Relaxed point defects in PtCdTi6 (Pm-3)

Each is one defect in a periodic cell, named by the atoms that it adds and removes. Nearby atoms may have rearranged, and its site needn't be the most stable one. Unless it was free, the lattice is the bulk crystal's, which may come from another functional.

One Cd vacancy (Cd7Pt8Ti48, net moment 1.8 μB), relaxed in r2SCAN:
63
Lattice="-0.008 -0.008 -10.221 -10.221 -0.008 -0.008 0.008 10.221 0.008" pbc="T T T"
Ti -7.678 1.222 -10.208
Ti -2.572 1.224 -10.217
Ti -7.676 3.855 -10.195
Ti -2.566 3.872 -10.207
Pt -5.119 5.1 -10.218
Pt -0.005 5.099 -10.212
Ti -7.673 8.996 -10.214
Ti -2.556 8.988 -10.21
Ti -10.208 2.535 -8.991
Ti -5.144 2.549 -8.981
Ti -10.217 7.641 -8.989
Ti -5.124 7.66 -8.99
Ti -8.991 0.005 -7.678
Ti -6.358 0.018 -7.676
Ti -3.897 -0.009 -7.667
Ti -1.217 -0.001 -7.673
Cd -2.559 2.547 -7.666
Ti -8.981 5.069 -7.664
Ti -6.348 5.081 -7.661
Ti -3.901 5.096 -7.659
Ti -1.221 5.103 -7.664
Cd -7.666 7.654 -7.666
Cd -2.555 7.658 -7.662
Ti -10.195 2.537 -6.358
Ti -5.131 2.551 -6.348
Ti -10.207 7.647 -6.341
Ti -5.114 7.666 -6.343
Pt -5.113 -0.005 -5.119
Ti -7.664 1.232 -5.144
Ti -2.553 1.223 -5.124
Ti -7.661 3.865 -5.131
Ti -2.547 3.87 -5.114
Pt -10.218 5.093 -5.113
Pt -5.11 5.103 -5.11
Ti -7.659 6.312 -5.117
Ti -2.554 6.328 -5.113
Ti -7.664 8.992 -5.11
Ti -2.553 8.997 -5.105
Pt -10.212 10.208 -5.114
Ti -5.117 2.554 -3.901
Ti -0.001 2.554 -3.889
Ti -5.113 7.659 -3.885
Ti 0.002 7.663 -3.886
Ti -8.989 -0.004 -2.572
Ti -6.341 0.006 -2.566
Ti -3.894 -0.006 -2.558
Ti -1.225 0.003 -2.556
Cd -7.666 2.547 -2.559
Cd -2.555 2.551 -2.555
Ti -8.99 5.089 -2.553
Ti -3.885 5.1 -2.554
Ti -1.216 5.108 -2.553
Cd -7.662 7.658 -2.555
Cd -2.551 7.662 -2.551
Ti -6.343 5.099 -2.547
Ti -10.214 2.54 -1.217
Ti -5.11 2.549 -1.221
Ti -10.21 7.657 -1.225
Ti -5.105 7.66 -1.216
Pt -5.114 0.001 -0.005
Pt -0.001 -0.001 -0.001
Ti -7.659 6.324 -0.001
Ti -2.55 6.327 0.002
